Relaxed structures from a DFT study of Al(Me-amd)Cl2 adsorbed on Al-terminated RuAl(100)

They can include metastable forms and reference structures, such as a clean host or a free molecule. Learned potentials proposed many of the starting structures, and made any amorphous part.

A slab (Al49C4Cl2H9N2Ru36), relaxed in rev-vdW-DF2 with the first 48 atoms held:
102
Lattice="10.7907 0 0 -4.1503 9.9606 0 0 0 27.5" pbc="T T F"
Al 0 0 6
Al 4.15 0.83 6
Al 8.3 1.66 6
Al 1.66 2.49 6
Al 5.81 3.32 6
Al -0.83 4.15 6
Al 3.32 4.98 6
Al 7.471 5.81 6
Al 0.83 6.64 6
Al 4.98 7.471 6
Al -1.66 8.3 6
Al 2.49 9.131 6
Ru 2.075 0.415 7.496
Ru 6.225 1.245 7.496
Ru -0.415 2.075 7.496
Ru 3.735 2.905 7.496
Ru 7.886 3.735 7.496
Ru 1.245 4.565 7.496
Ru 5.395 5.395 7.496
Ru -1.245 6.225 7.496
Ru 2.905 7.056 7.496
Ru 7.055 7.886 7.496
Ru 0.415 8.716 7.496
Ru 4.565 9.546 7.496
Al 0 0 8.993
Al 4.15 0.83 8.993
Al 8.3 1.66 8.993
Al 1.66 2.49 8.993
Al 5.81 3.32 8.993
Al -0.83 4.15 8.993
Al 3.32 4.98 8.993
Al 7.471 5.81 8.993
Al 0.83 6.64 8.993
Al 4.98 7.471 8.993
Al -1.66 8.3 8.993
Al 2.49 9.131 8.993
Ru 2.075 0.415 10.489
Ru 6.225 1.245 10.489
Ru -0.415 2.075 10.489
Ru 3.735 2.905 10.489
Ru 7.886 3.735 10.489
Ru 1.245 4.565 10.489
Ru 5.395 5.395 10.489
Ru -1.245 6.225 10.489
Ru 2.905 7.056 10.489
Ru 7.055 7.886 10.489
Ru 0.415 8.716 10.489
Ru 4.565 9.546 10.489
Al 7.469 5.819 11.949
Al 0.033 0.009 11.995
Al 4.12 0.828 12.016
Al 8.315 1.663 11.958
Al 1.673 2.455 12.017
Al 5.793 3.31 11.962
Al -0.822 4.135 11.95
Al 3.319 4.967 11.957
Al 0.831 6.654 11.958
Al 4.989 7.474 11.953
Al -1.665 8.339 12.005
Al 2.467 9.132 11.957
Ru 6.243 1.25 13.511
Ru -0.382 2.076 13.537
Ru 7.883 3.733 13.492
Ru 1.247 4.563 13.5
Ru 5.4 5.401 13.481
Ru -1.245 6.209 13.473
Ru 2.913 7.062 13.501
Ru 7.068 7.898 13.528
Ru 0.392 8.736 13.548
Ru 4.541 9.541 13.481
Ru 3.71 2.882 13.559
Ru 2.095 0.421 14.074
Al 3.337 4.989 14.737
Al 0.838 6.638 14.743
Al 8.317 1.673 14.772
Al 5.803 3.339 14.762
Al -0.842 4.16 14.755
Al 7.464 5.799 14.758
Al 4.99 7.465 14.774
Al 2.477 9.119 14.776
Al 6.484 9.944 14.813
Al -1.625 8.101 14.909
Al 4.335 0.892 14.959
Al 1.623 2.665 15.049
Al 2.134 0.29 16.536
N 1.439 2.907 17.066
H 2.907 4.39 17.216
H 1.25 5.03 17.373
Cl -1.747 8.088 17.36
Cl 4.112 1.015 17.454
C 1.905 4.177 17.628
N 0.677 0.829 17.657
C 0.663 2.154 17.854
H 6.527 8.892 18.037
H 9.478 0.241 18.145
C 6.373 9.927 18.364
H 2.023 4.121 18.72
H 9.554 2.371 18.8
C -0.209 2.745 18.926
H -0.235 3.838 18.877
H 10.676 0.002 19.456
H 0.122 2.439 19.931

A slab (Al49C4Cl2H9N2Ru36), relaxed in rev-vdW-DF2 with the first 48 atoms held:
102
Lattice="10.7907 0 0 -4.1503 9.9606 0 0 0 27.5" pbc="T T F"
Al 0 0 6
Al 4.15 0.83 6
Al 8.3 1.66 6
Al 1.66 2.49 6
Al 5.81 3.32 6
Al -0.83 4.15 6
Al 3.32 4.98 6
Al 7.471 5.81 6
Al 0.83 6.64 6
Al 4.98 7.471 6
Al -1.66 8.3 6
Al 2.49 9.131 6
Ru 2.075 0.415 7.496
Ru 6.225 1.245 7.496
Ru -0.415 2.075 7.496
Ru 3.735 2.905 7.496
Ru 7.886 3.735 7.496
Ru 1.245 4.565 7.496
Ru 5.395 5.395 7.496
Ru -1.245 6.225 7.496
Ru 2.905 7.056 7.496
Ru 7.055 7.886 7.496
Ru 0.415 8.716 7.496
Ru 4.565 9.546 7.496
Al 0 0 8.993
Al 4.15 0.83 8.993
Al 8.3 1.66 8.993
Al 1.66 2.49 8.993
Al 5.81 3.32 8.993
Al -0.83 4.15 8.993
Al 3.32 4.98 8.993
Al 7.471 5.81 8.993
Al 0.83 6.64 8.993
Al 4.98 7.471 8.993
Al -1.66 8.3 8.993
Al 2.49 9.131 8.993
Ru 2.075 0.415 10.489
Ru 6.225 1.245 10.489
Ru -0.415 2.075 10.489
Ru 3.735 2.905 10.489
Ru 7.886 3.735 10.489
Ru 1.245 4.565 10.489
Ru 5.395 5.395 10.489
Ru -1.245 6.225 10.489
Ru 2.905 7.056 10.489
Ru 7.055 7.886 10.489
Ru 0.415 8.716 10.489
Ru 4.565 9.546 10.489
Al 0.013 0.009 11.961
Al 4.136 0.867 12.006
Al 8.292 1.658 11.954
Al 1.69 2.497 12.017
Al 5.776 3.317 11.994
Al -0.803 4.152 11.959
Al 3.326 4.941 12.015
Al 7.454 5.809 11.957
Al 0.835 6.619 11.952
Al 4.978 7.463 11.955
Al -1.666 8.316 11.956
Al 2.491 9.136 11.952
Ru 6.207 1.252 13.523
Ru -0.432 2.074 13.512
Ru 7.909 3.744 13.479
Ru 5.366 5.385 13.538
Ru -1.26 6.226 13.497
Ru 2.909 7.049 13.497
Ru 7.052 7.887 13.488
Ru 0.414 8.699 13.472
Ru 4.569 9.552 13.496
Ru 2.083 0.441 13.555
Ru 1.282 4.554 13.556
Ru 3.716 2.9 14.075
Al 0.813 6.643 14.732
Al 2.499 9.116 14.74
Al 8.287 1.656 14.774
Al 5.961 3.366 14.812
Al -0.817 4.171 14.764
Al 7.451 5.82 14.773
Al 4.987 7.485 14.76
Al -1.669 8.301 14.761
Al 6.643 9.951 14.776
Al 4.195 0.629 14.91
Al 1.468 2.474 14.961
Al 3.288 5.154 15.048
Al 3.732 2.766 16.537
N 3.345 5.45 17.065
H 1.408 6.227 17.207
Cl 4.33 0.672 17.362
H 2.674 7.474 17.362
Cl 1.627 2.668 17.453
C 2.412 6.432 17.62
N 4.855 3.834 17.663
C 4.346 5.057 17.861
H 6.328 2.4 18.043
H 6.913 4.076 18.162
C 6.059 3.41 18.374
H 2.322 6.339 18.713
H 6 6.008 18.815
C 4.909 5.938 18.942
H 4.495 6.95 18.901
H 5.9 3.377 19.465
H 4.729 5.515 19.943

A slab (Al49C4Cl2H9N2Ru36), relaxed in rev-vdW-DF2 with the first 48 atoms held:
102
Lattice="10.7907 0 0 -4.1503 9.9606 0 0 0 27.5" pbc="T T F"
Al 0 0 6
Al 4.15 0.83 6
Al 8.3 1.66 6
Al 1.66 2.49 6
Al 5.81 3.32 6
Al -0.83 4.15 6
Al 3.32 4.98 6
Al 7.471 5.81 6
Al 0.83 6.64 6
Al 4.98 7.471 6
Al -1.66 8.3 6
Al 2.49 9.131 6
Ru 2.075 0.415 7.496
Ru 6.225 1.245 7.496
Ru -0.415 2.075 7.496
Ru 3.735 2.905 7.496
Ru 7.886 3.735 7.496
Ru 1.245 4.565 7.496
Ru 5.395 5.395 7.496
Ru -1.245 6.225 7.496
Ru 2.905 7.056 7.496
Ru 7.055 7.886 7.496
Ru 0.415 8.716 7.496
Ru 4.565 9.546 7.496
Al 0 0 8.993
Al 4.15 0.83 8.993
Al 8.3 1.66 8.993
Al 1.66 2.49 8.993
Al 5.81 3.32 8.993
Al -0.83 4.15 8.993
Al 3.32 4.98 8.993
Al 7.471 5.81 8.993
Al 0.83 6.64 8.993
Al 4.98 7.471 8.993
Al -1.66 8.3 8.993
Al 2.49 9.131 8.993
Ru 2.075 0.415 10.489
Ru 6.225 1.245 10.489
Ru -0.415 2.075 10.489
Ru 3.735 2.905 10.489
Ru 7.886 3.735 10.489
Ru 1.245 4.565 10.489
Ru 5.395 5.395 10.489
Ru -1.245 6.225 10.489
Ru 2.905 7.056 10.489
Ru 7.055 7.886 10.489
Ru 0.415 8.716 10.489
Ru 4.565 9.546 10.489
Al -0.832 4.168 11.95
Al 0.816 6.644 11.949
Al 4.142 0.833 11.98
Al 8.283 1.643 11.96
Al 1.669 2.481 11.96
Al 5.804 3.314 11.964
Al 3.329 4.965 11.96
Al 7.464 5.843 11.992
Al 5.016 7.48 11.991
Al -1.688 8.298 12.009
Al 2.507 9.145 11.959
Al 6.65 9.931 12.005
Ru 2.065 0.395 13.53
Ru -0.431 2.099 13.477
Ru 3.739 2.88 13.531
Ru 7.885 3.724 13.484
Ru 1.247 4.57 13.495
Ru 5.405 5.411 13.517
Ru -1.262 6.244 13.525
Ru 2.906 7.047 13.477
Ru 0.446 8.737 13.488
Ru 4.591 9.539 13.527
Ru 6.193 1.24 13.559
Ru 7.076 7.912 14.088
Al 1.656 2.49 14.745
Al 0.843 6.643 14.729
Al 8.279 1.654 14.761
Al 5.806 3.33 14.773
Al -0.824 4.16 14.763
Al 3.326 4.959 14.77
Al 7.492 5.66 14.848
Al 2.503 9.128 14.778
Al -0.036 0.215 14.917
Al 4.84 7.441 14.851
Al -1.427 8.341 14.921
Al 4.094 0.792 14.958
Al 7.292 8.081 16.554
N -1.471 8.413 16.941
N 3.7 0.598 16.976
H 4.646 2.464 17.143
H -1.226 6.315 17.104
Cl 10.719 0.144 17.401
H 0.225 7.259 17.543
C -0.879 7.222 17.616
C -1.055 9.585 17.61
C 4.087 1.768 17.781
Cl 6.691 6.654 18.092
H 3.203 2.303 18.164
H 4.725 1.481 18.631
H -1.17 7.146 18.673
C -1.317 9.662 19.091
H 2.397 0.675 19.35
H -2.018 8.881 19.407
H -0.384 9.558 19.669
